Relaxed structures from a DFT study of an ordered alloy with Ga on 1 of 4 In sites in InP (F-43m); neutral In3GaP4 cell of symmetry P-43m, in shear on (111) along [11-2]

They can include metastable forms, forms that only their symmetry keeps from distorting, and reference structures, such as a clean host or a free molecule. Many lattices were held, and may come from another functional.

The crystal with its guest (In3GaP4), relaxed in r2SCAN with the lattice free:
{"group": "P-43m", "cell": {"a": 5.792}, "sites": [["Ga", "1a", 0, 0, 0], ["In", "3c", 0, 0.5, 0.5], ["P", "4e", 0.2389, 0.2389, 0.7611]]}

The crystal with its guest (In3GaP4), relaxed in r2SCAN with its shear strain held at 1.4% and its other strains free:
{"group": "Cm", "cell": {"a": 8.241, "b": 8.207, "c": 5.746, "beta": 90.15}, "sites": [["Ga", "2a", 0.5, 0.5, 0], ["In", "2a", 0.0001, 0.5, 0.9994], ["In", "4b", 0.2502, 0.2499, 0.4997], ["P", "2a", 0.2387, 0, 0.7615], ["P", "2a", 0.261, 0.5, 0.7613], ["P", "4b", 0.4999, 0.261, 0.2392]]}

The crystal with its guest (In3GaP4), relaxed in r2SCAN with its shear strain held at 3.5% and its other strains free:
{"group": "Cm", "cell": {"a": 8.313, "b": 8.232, "c": 5.676, "beta": 90.34}, "sites": [["Ga", "2a", 0, 0, 0.9998], ["In", "2a", 0.0003, 0.5, 0.9987], ["In", "4b", 0.2504, 0.2499, 0.4992], ["P", "2a", 0.2385, 0, 0.7621], ["P", "2a", 0.2608, 0.5, 0.7618], ["P", "4b", 0.4998, 0.2609, 0.2396]]}

The crystal with its guest (In3GaP4), relaxed in r2SCAN with its shear strain held at 7% and its other strains free:
{"group": "Cm", "cell": {"a": 8.436, "b": 8.277, "c": 5.558, "beta": 90.56}, "sites": [["Ga", "2a", 0, 0, 0.9995], ["In", "2a", 0.0005, 0.5, 0.9975], ["In", "4b", 0.2507, 0.2498, 0.4983], ["P", "2a", 0.2382, 0, 0.7633], ["P", "2a", 0.2606, 0.5, 0.7626], ["P", "4b", 0.4996, 0.2607, 0.2403]]}

The crystal with its guest (In3GaP4), relaxed in r2SCAN with its shear strain held at 10.5% and its other strains free:
{"group": "Cm", "cell": {"a": 8.561, "b": 8.322, "c": 5.439, "beta": 90.67}, "sites": [["Ga", "2a", 0.5, 0.5, 0.9994], ["In", "2a", 0.0006, 0.5, 0.9961], ["In", "4b", 0.2509, 0.2497, 0.4974], ["P", "2a", 0.238, 0, 0.7644], ["P", "2a", 0.2605, 0.5, 0.7635], ["P", "4b", 0.4996, 0.2606, 0.2409]]}

The crystal with its guest (In3GaP4), relaxed in r2SCAN with its shear strain held at 14% and its other strains free:
{"group": "Cm", "cell": {"a": 8.683, "b": 8.369, "c": 5.318, "beta": 90.71}, "sites": [["Ga", "2a", 0.4998, 0.5, 0.9984], ["In", "2a", 0.0007, 0.5, 0.9953], ["In", "4b", 0.2509, 0.2497, 0.4964], ["P", "2a", 0.238, 0, 0.7658], ["P", "2a", 0.2604, 0.5, 0.7645], ["P", "4b", 0.4996, 0.2606, 0.2416]]}

The crystal with its guest (In3GaP4), relaxed in r2SCAN with its shear strain held at 17.5% and its other strains free:
{"group": "Cm", "cell": {"a": 8.806, "b": 8.417, "c": 5.197, "beta": 90.66}, "sites": [["Ga", "2a", 0.4998, 0.5, 0.9984], ["In", "2a", 0.0006, 0.5, 0.9937], ["In", "4b", 0.2508, 0.2496, 0.4954], ["P", "2a", 0.2379, 0, 0.7672], ["P", "2a", 0.2606, 0.5, 0.7657], ["P", "4b", 0.4997, 0.2604, 0.2421]]}

The crystal with its guest (In3GaP4), relaxed in r2SCAN with its shear strain held at 21% and its other strains free:
{"group": "Cm", "cell": {"a": 8.927, "b": 8.463, "c": 5.076, "beta": 90.59}, "sites": [["Ga", "2a", 0.4997, 0.5, 0.9973], ["In", "2a", 0.0005, 0.5, 0.9926], ["In", "4b", 0.2508, 0.2496, 0.4943], ["P", "2a", 0.238, 0, 0.7688], ["P", "2a", 0.2607, 0.5, 0.7672], ["P", "4b", 0.4997, 0.2603, 0.2427]]}

The crystal with its guest (In3GaP4), relaxed in r2SCAN with its shear strain held at 24.5% and its other strains free:
{"group": "Cm", "cell": {"a": 9.049, "b": 8.504, "c": 4.955, "beta": 90.44}, "sites": [["Ga", "2a", 0.4999, 0.5, 0.9965], ["In", "2a", 0.0004, 0.5, 0.9909], ["In", "4b", 0.2505, 0.2497, 0.493], ["P", "2a", 0.238, 0, 0.7706], ["P", "2a", 0.261, 0.5, 0.7693], ["P", "4b", 0.4998, 0.2601, 0.2433]]}

The crystal with its guest (In3GaP4), relaxed in r2SCAN with its shear strain held at 28% and its other strains free:
{"group": "Cm", "cell": {"a": 9.173, "b": 8.541, "c": 4.838, "beta": 90.28}, "sites": [["Ga", "2a", 0.4999, 0.5, 0.9957], ["In", "2a", 0.0003, 0.5, 0.9886], ["In", "4b", 0.2503, 0.2498, 0.4915], ["P", "2a", 0.2381, 0, 0.7728], ["P", "2a", 0.2614, 0.5, 0.7717], ["P", "4b", 0.4999, 0.26, 0.244]]}

The crystal with its guest (In3GaP4), relaxed in r2SCAN with its shear strain held at 31.5% and its other strains free:
{"group": "Cm", "cell": {"a": 9.297, "b": 8.567, "c": 4.722, "beta": 90.09}, "sites": [["Ga", "2a", 0.4999, 0.5, 0.9935], ["In", "2a", 0.0002, 0.5, 0.9861], ["In", "4b", 0.2501, 0.2498, 0.4898], ["P", "2a", 0.238, 0, 0.7758], ["P", "2a", 0.2618, 0.5, 0.775], ["P", "4b", 0.4999, 0.2598, 0.245]]}

The crystal with its guest (In3GaP4), relaxed in r2SCAN with its shear strain held at 35% and its other strains free:
{"group": "Cm", "cell": {"a": 9.425, "b": 8.583, "c": 4.609, "beta": 90.14}, "sites": [["Ga", "2a", 0.4999, 0.5, 0.9929], ["In", "2a", 0.0001, 0.5, 0.9813], ["In", "4b", 0.2501, 0.2498, 0.4874], ["P", "2a", 0.2373, 0, 0.7794], ["P", "2a", 0.2625, 0.5, 0.7789], ["P", "4b", 0.4999, 0.2591, 0.2463]]}

The crystal with its guest (In3GaP4), relaxed in r2SCAN with its shear strain held at 42% and its other strains free:
{"group": "Cm", "cell": {"a": 9.695, "b": 8.572, "c": 4.397, "beta": 90.68}, "sites": [["Ga", "2a", 0.4987, 0.5, 0.99], ["In", "2a", 0.0016, 0.5, 0.9677], ["In", "4b", 0.2507, 0.2484, 0.4808], ["P", "2a", 0.2351, 0, 0.7933], ["P", "2a", 0.2635, 0.5, 0.7847], ["P", "4b", 0.4998, 0.2573, 0.2514]]}

The crystal with its guest (In3GaP4), relaxed in r2SCAN with its shear strain held at 45.5% and its other strains free:
{"group": "Cm", "cell": {"a": 9.841, "b": 8.524, "c": 4.299, "beta": 91.01}, "sites": [["Ga", "2a", 0.4976, 0.5, 0.9899], ["In", "2a", 0.0044, 0.5, 0.9554], ["In", "4b", 0.2507, 0.2462, 0.4755], ["P", "2a", 0.2333, 0, 0.8069], ["P", "2a", 0.2649, 0.5, 0.7853], ["P", "4b", 0.4992, 0.2554, 0.2557]]}

The crystal with its guest (In3GaP4), relaxed in r2SCAN with its shear strain held at 38.5% and its other strains free:
{"group": "Cm", "cell": {"a": 9.556, "b": 8.588, "c": 4.5, "beta": 90.39}, "sites": [["Ga", "2a", 0.4996, 0.5, 0.992], ["In", "2a", 0.0006, 0.5, 0.9754], ["In", "4b", 0.2504, 0.2495, 0.4846], ["P", "2a", 0.2365, 0, 0.7847], ["P", "2a", 0.2628, 0.5, 0.782], ["P", "4b", 0.4998, 0.2584, 0.2483]]}

The crystal with its guest (In3GaP4), relaxed in PBEsol with the lattice free:
{"group": "P-43m", "cell": {"a": 5.768}, "sites": [["Ga", "1a", 0, 0, 0], ["In", "3c", 0, 0.5, 0.5], ["P", "4e", 0.2391, 0.2391, 0.7609]]}

The crystal with its guest (In3GaP4), relaxed in PBEsol with its shear strain held at 1.4% and its other strains free:
{"group": "Cm", "cell": {"a": 8.207, "b": 8.174, "c": 5.723, "beta": 90.15}, "sites": [["Ga", "2a", 0.5, 0.5, 0], ["In", "2a", 0.0001, 0.5, 0.9994], ["In", "4b", 0.2502, 0.2499, 0.4997], ["P", "2a", 0.2388, 0, 0.7614], ["P", "2a", 0.2608, 0.5, 0.7612], ["P", "4b", 0.4999, 0.2608, 0.2394]]}

The crystal with its guest (In3GaP4), relaxed in PBEsol with its shear strain held at 3.5% and its other strains free:
{"group": "Cm", "cell": {"a": 8.28, "b": 8.2, "c": 5.653, "beta": 90.34}, "sites": [["Ga", "2a", 0, 0, 0.9998], ["In", "2a", 0.0004, 0.5, 0.9987], ["In", "4b", 0.2505, 0.2499, 0.4991], ["P", "2a", 0.2386, 0, 0.762], ["P", "2a", 0.2606, 0.5, 0.7617], ["P", "4b", 0.4997, 0.2607, 0.2398]]}

The crystal with its guest (In3GaP4), relaxed in PBEsol with its shear strain held at 7% and its other strains free:
{"group": "Cm", "cell": {"a": 8.402, "b": 8.246, "c": 5.535, "beta": 90.56}, "sites": [["Ga", "2a", 0.0002, 0, 0.9992], ["In", "2a", 0.0006, 0.5, 0.9978], ["In", "4b", 0.2507, 0.2498, 0.4983], ["P", "2a", 0.2384, 0, 0.7631], ["P", "2a", 0.2603, 0.5, 0.7626], ["P", "4b", 0.4996, 0.2607, 0.2404]]}

The crystal with its guest (In3GaP4), relaxed in PBEsol with its shear strain held at 10.5% and its other strains free:
{"group": "Cm", "cell": {"a": 8.524, "b": 8.29, "c": 5.415, "beta": 90.66}, "sites": [["Ga", "2a", 0, 0, 0.9987], ["In", "2a", 0.0006, 0.5, 0.9965], ["In", "4b", 0.2509, 0.2497, 0.4973], ["P", "2a", 0.2383, 0, 0.7644], ["P", "2a", 0.2602, 0.5, 0.7636], ["P", "4b", 0.4996, 0.2605, 0.2411]]}

The crystal with its guest (In3GaP4), relaxed in PBEsol with its shear strain held at 14% and its other strains free:
{"group": "Cm", "cell": {"a": 8.646, "b": 8.337, "c": 5.295, "beta": 90.68}, "sites": [["Ga", "2a", 0.4998, 0.5, 0.9981], ["In", "2a", 0.0006, 0.5, 0.9954], ["In", "4b", 0.2509, 0.2497, 0.4963], ["P", "2a", 0.2383, 0, 0.7659], ["P", "2a", 0.2602, 0.5, 0.7647], ["P", "4b", 0.4996, 0.2605, 0.2417]]}

The crystal with its guest (In3GaP4), relaxed in PBEsol with its shear strain held at 17.5% and its other strains free:
{"group": "Cm", "cell": {"a": 8.766, "b": 8.384, "c": 5.173, "beta": 90.65}, "sites": [["Ga", "2a", 0.4999, 0.5, 0.9977], ["In", "2a", 0.0006, 0.5, 0.9938], ["In", "4b", 0.2508, 0.2496, 0.4953], ["P", "2a", 0.2382, 0, 0.7674], ["P", "2a", 0.2603, 0.5, 0.7661], ["P", "4b", 0.4997, 0.2603, 0.2422]]}

The crystal with its guest (In3GaP4), relaxed in PBEsol with its shear strain held at 21% and its other strains free:
{"group": "Cm", "cell": {"a": 8.885, "b": 8.429, "c": 5.051, "beta": 90.58}, "sites": [["Ga", "2a", 0.4998, 0.5, 0.9972], ["In", "2a", 0.0006, 0.5, 0.992], ["In", "4b", 0.2507, 0.2497, 0.4941], ["P", "2a", 0.2381, 0, 0.7693], ["P", "2a", 0.2606, 0.5, 0.7679], ["P", "4b", 0.4997, 0.2601, 0.2427]]}

The crystal with its guest (In3GaP4), relaxed in PBEsol with its shear strain held at 24.5% and its other strains free:
{"group": "Cm", "cell": {"a": 9.004, "b": 8.474, "c": 4.93, "beta": 90.43}, "sites": [["Ga", "2a", 0.4998, 0.5, 0.9966], ["In", "2a", 0.0005, 0.5, 0.99], ["In", "4b", 0.2505, 0.2496, 0.4928], ["P", "2a", 0.2381, 0, 0.7714], ["P", "2a", 0.261, 0.5, 0.7699], ["P", "4b", 0.4998, 0.2599, 0.2433]]}

The crystal with its guest (In3GaP4), relaxed in PBEsol with its shear strain held at 28% and its other strains free:
{"group": "Cm", "cell": {"a": 9.124, "b": 8.509, "c": 4.81, "beta": 90.27}, "sites": [["Ga", "2a", 0.4998, 0.5, 0.995], ["In", "2a", 0.0004, 0.5, 0.9875], ["In", "4b", 0.2503, 0.2497, 0.4913], ["P", "2a", 0.2381, 0, 0.7743], ["P", "2a", 0.2613, 0.5, 0.7727], ["P", "4b", 0.4998, 0.2598, 0.244]]}

The crystal with its guest (In3GaP4), relaxed in PBEsol with its shear strain held at 35% and its other strains free:
{"group": "Cm", "cell": {"a": 9.369, "b": 8.546, "c": 4.578, "beta": 90.12}, "sites": [["Ga", "2a", 0.0001, 0, 0.9907], ["In", "2a", 0, 0.5, 0.9798], ["In", "4b", 0.2501, 0.2501, 0.4867], ["P", "2a", 0.2375, 0, 0.7813], ["P", "2a", 0.2623, 0.5, 0.7816], ["P", "4b", 0.4999, 0.2591, 0.2467]]}

The crystal with its guest (In3GaP4), relaxed in PBEsol with its shear strain held at 38.5% and its other strains free:
{"group": "Cm", "cell": {"a": 9.496, "b": 8.543, "c": 4.467, "beta": 90.36}, "sites": [["Ga", "2a", 0.4998, 0.5, 0.9888], ["In", "2a", 0.0006, 0.5, 0.9727], ["In", "4b", 0.2504, 0.2496, 0.4832], ["P", "2a", 0.2366, 0, 0.7875], ["P", "2a", 0.2628, 0.5, 0.7856], ["P", "4b", 0.4998, 0.2584, 0.2495]]}

The crystal with its guest (In3GaP4), relaxed in PBEsol with its shear strain held at 31.5% and its other strains free:
{"group": "Cm", "cell": {"a": 9.245, "b": 8.531, "c": 4.693, "beta": 90.09}, "sites": [["Ga", "2a", 0.4998, 0.5, 0.993], ["In", "2a", 0.0003, 0.5, 0.9843], ["In", "4b", 0.2501, 0.2497, 0.4891], ["P", "2a", 0.238, 0, 0.7778], ["P", "2a", 0.2618, 0.5, 0.7762], ["P", "4b", 0.4999, 0.2595, 0.2452]]}

The crystal with its guest (In3GaP4), relaxed in RPBE with the lattice free:
{"group": "P-43m", "cell": {"a": 5.901}, "sites": [["Ga", "1a", 0, 0, 0], ["In", "3c", 0, 0.5, 0.5], ["P", "4e", 0.2394, 0.2394, 0.7606]]}

The crystal with its guest (In3GaP4), relaxed in RPBE with its shear strain held at 1.4% and its other strains free:
{"group": "Cm", "cell": {"a": 8.395, "b": 8.361, "c": 5.855, "beta": 90.15}, "sites": [["Ga", "2a", 0.5, 0.5, 0], ["In", "2a", 0.0001, 0.5, 0.9995], ["In", "4b", 0.2502, 0.25, 0.4997], ["P", "2a", 0.2392, 0, 0.761], ["P", "2a", 0.2605, 0.5, 0.7609], ["P", "4b", 0.4999, 0.2605, 0.2397]]}

The crystal with its guest (In3GaP4), relaxed in RPBE with its shear strain held at 3.5% and its other strains free:
{"group": "Cm", "cell": {"a": 8.471, "b": 8.386, "c": 5.784, "beta": 90.35}, "sites": [["Ga", "2a", 0, 0, 0.9998], ["In", "2a", 0.0003, 0.5, 0.9988], ["In", "4b", 0.2504, 0.2499, 0.4992], ["P", "2a", 0.239, 0, 0.7616], ["P", "2a", 0.2603, 0.5, 0.7613], ["P", "4b", 0.4998, 0.2605, 0.24]]}

The crystal with its guest (In3GaP4), relaxed in RPBE with its shear strain held at 7% and its other strains free:
{"group": "Cm", "cell": {"a": 8.598, "b": 8.428, "c": 5.666, "beta": 90.58}, "sites": [["Ga", "2a", 0.0001, 0, 0.9996], ["In", "2a", 0.0005, 0.5, 0.9978], ["In", "4b", 0.2507, 0.2498, 0.4984], ["P", "2a", 0.2387, 0, 0.7625], ["P", "2a", 0.2602, 0.5, 0.7621], ["P", "4b", 0.4996, 0.2603, 0.2407]]}

The crystal with its guest (In3GaP4), relaxed in RPBE with its shear strain held at 10.5% and its other strains free:
{"group": "Cm", "cell": {"a": 8.726, "b": 8.471, "c": 5.545, "beta": 90.7}, "sites": [["Ga", "2a", 0, 0, 0.9991], ["In", "2a", 0.0006, 0.5, 0.9966], ["In", "4b", 0.2508, 0.2498, 0.4975], ["P", "2a", 0.2386, 0, 0.7637], ["P", "2a", 0.2601, 0.5, 0.7629], ["P", "4b", 0.4996, 0.2603, 0.2413]]}

The crystal with its guest (In3GaP4), relaxed in RPBE with its shear strain held at 14% and its other strains free:
{"group": "Cm", "cell": {"a": 8.853, "b": 8.516, "c": 5.424, "beta": 90.74}, "sites": [["Ga", "2a", 0.4999, 0.5, 0.9987], ["In", "2a", 0.0006, 0.5, 0.9955], ["In", "4b", 0.2508, 0.2497, 0.4966], ["P", "2a", 0.2386, 0, 0.7649], ["P", "2a", 0.26, 0.5, 0.7639], ["P", "4b", 0.4996, 0.2602, 0.2419]]}

The crystal with its guest (In3GaP4), relaxed in RPBE with its shear strain held at 17.5% and its other strains free:
{"group": "Cm", "cell": {"a": 8.981, "b": 8.563, "c": 5.302, "beta": 90.69}, "sites": [["Ga", "2a", 0.4997, 0.5, 0.9982], ["In", "2a", 0.0006, 0.5, 0.9943], ["In", "4b", 0.2508, 0.2496, 0.4956], ["P", "2a", 0.2386, 0, 0.7663], ["P", "2a", 0.2601, 0.5, 0.7649], ["P", "4b", 0.4997, 0.2601, 0.2425]]}

The crystal with its guest (In3GaP4), relaxed in RPBE with its shear strain held at 21% and its other strains free:
{"group": "Cm", "cell": {"a": 9.108, "b": 8.606, "c": 5.181, "beta": 90.61}, "sites": [["Ga", "2a", 0.4999, 0.5, 0.9975], ["In", "2a", 0.0005, 0.5, 0.9931], ["In", "4b", 0.2506, 0.2497, 0.4946], ["P", "2a", 0.2387, 0, 0.7677], ["P", "2a", 0.2603, 0.5, 0.7664], ["P", "4b", 0.4997, 0.2601, 0.2431]]}

The crystal with its guest (In3GaP4), relaxed in RPBE with its shear strain held at 24.5% and its other strains free:
{"group": "Cm", "cell": {"a": 9.233, "b": 8.645, "c": 5.06, "beta": 90.49}, "sites": [["Ga", "2a", 0.4999, 0.5, 0.9966], ["In", "2a", 0.0004, 0.5, 0.9914], ["In", "4b", 0.2505, 0.2497, 0.4933], ["P", "2a", 0.2386, 0, 0.7695], ["P", "2a", 0.2606, 0.5, 0.7684], ["P", "4b", 0.4997, 0.2599, 0.2438]]}

The crystal with its guest (In3GaP4), relaxed in RPBE with its shear strain held at 28% and its other strains free:
{"group": "Cm", "cell": {"a": 9.362, "b": 8.684, "c": 4.941, "beta": 90.31}, "sites": [["Ga", "2a", 0.4999, 0.5, 0.9958], ["In", "2a", 0.0003, 0.5, 0.9893], ["In", "4b", 0.2503, 0.2497, 0.4919], ["P", "2a", 0.2385, 0, 0.7716], ["P", "2a", 0.2611, 0.5, 0.7706], ["P", "4b", 0.4998, 0.2597, 0.2444]]}

The crystal with its guest (In3GaP4), relaxed in RPBE with its shear strain held at 31.5% and its other strains free:
{"group": "Cm", "cell": {"a": 9.489, "b": 8.712, "c": 4.823, "beta": 90.1}, "sites": [["Ga", "2a", 0.4999, 0.5, 0.9942], ["In", "2a", 0.0001, 0.5, 0.9868], ["In", "4b", 0.2501, 0.2499, 0.4903], ["P", "2a", 0.2384, 0, 0.7742], ["P", "2a", 0.2614, 0.5, 0.7736], ["P", "4b", 0.5, 0.2595, 0.2453]]}

The crystal with its guest (In3GaP4), relaxed in RPBE with its shear strain held at 42% and its other strains free:
{"group": "Cm", "cell": {"a": 9.893, "b": 8.717, "c": 4.49, "beta": 90.71}, "sites": [["Ga", "2a", 0.4994, 0.5, 0.9866], ["In", "2a", 0.0013, 0.5, 0.9724], ["In", "4b", 0.2506, 0.249, 0.4817], ["P", "2a", 0.2357, 0, 0.7904], ["P", "2a", 0.2631, 0.5, 0.7851], ["P", "4b", 0.4997, 0.258, 0.251]]}

The crystal with its guest (In3GaP4), relaxed in RPBE with its shear strain held at 45.5% and its other strains free:
{"group": "Cm", "cell": {"a": 10.034, "b": 8.676, "c": 4.385, "beta": 91.13}, "sites": [["Ga", "2a", 0.4972, 0.5, 0.9878], ["In", "2a", 0.0056, 0.5, 0.9596], ["In", "4b", 0.2506, 0.2453, 0.4768], ["P", "2a", 0.2336, 0, 0.8071], ["P", "2a", 0.2645, 0.5, 0.7809], ["P", "4b", 0.499, 0.256, 0.2554]]}

The crystal with its guest (In3GaP4), relaxed in RPBE with its shear strain held at 38.5% and its other strains free:
{"group": "Cm", "cell": {"a": 9.755, "b": 8.728, "c": 4.598, "beta": 90.41}, "sites": [["Ga", "2a", 0.4997, 0.5, 0.9895], ["In", "2a", 0.0006, 0.5, 0.9789], ["In", "4b", 0.2503, 0.2495, 0.4852], ["P", "2a", 0.2369, 0, 0.7831], ["P", "2a", 0.2624, 0.5, 0.7808], ["P", "4b", 0.4998, 0.2588, 0.2487]]}

The crystal with its guest (In3GaP4), relaxed in RPBE with its shear strain held at 35% and its other strains free:
{"group": "Cm", "cell": {"a": 9.622, "b": 8.727, "c": 4.71, "beta": 90.13}, "sites": [["Ga", "2a", 0.5, 0.5, 0.992], ["In", "2a", 0, 0.5, 0.9836], ["In", "4b", 0.2501, 0.25, 0.4881], ["P", "2a", 0.2379, 0, 0.7774], ["P", "2a", 0.2619, 0.5, 0.7774], ["P", "4b", 0.5, 0.2593, 0.2467]]}
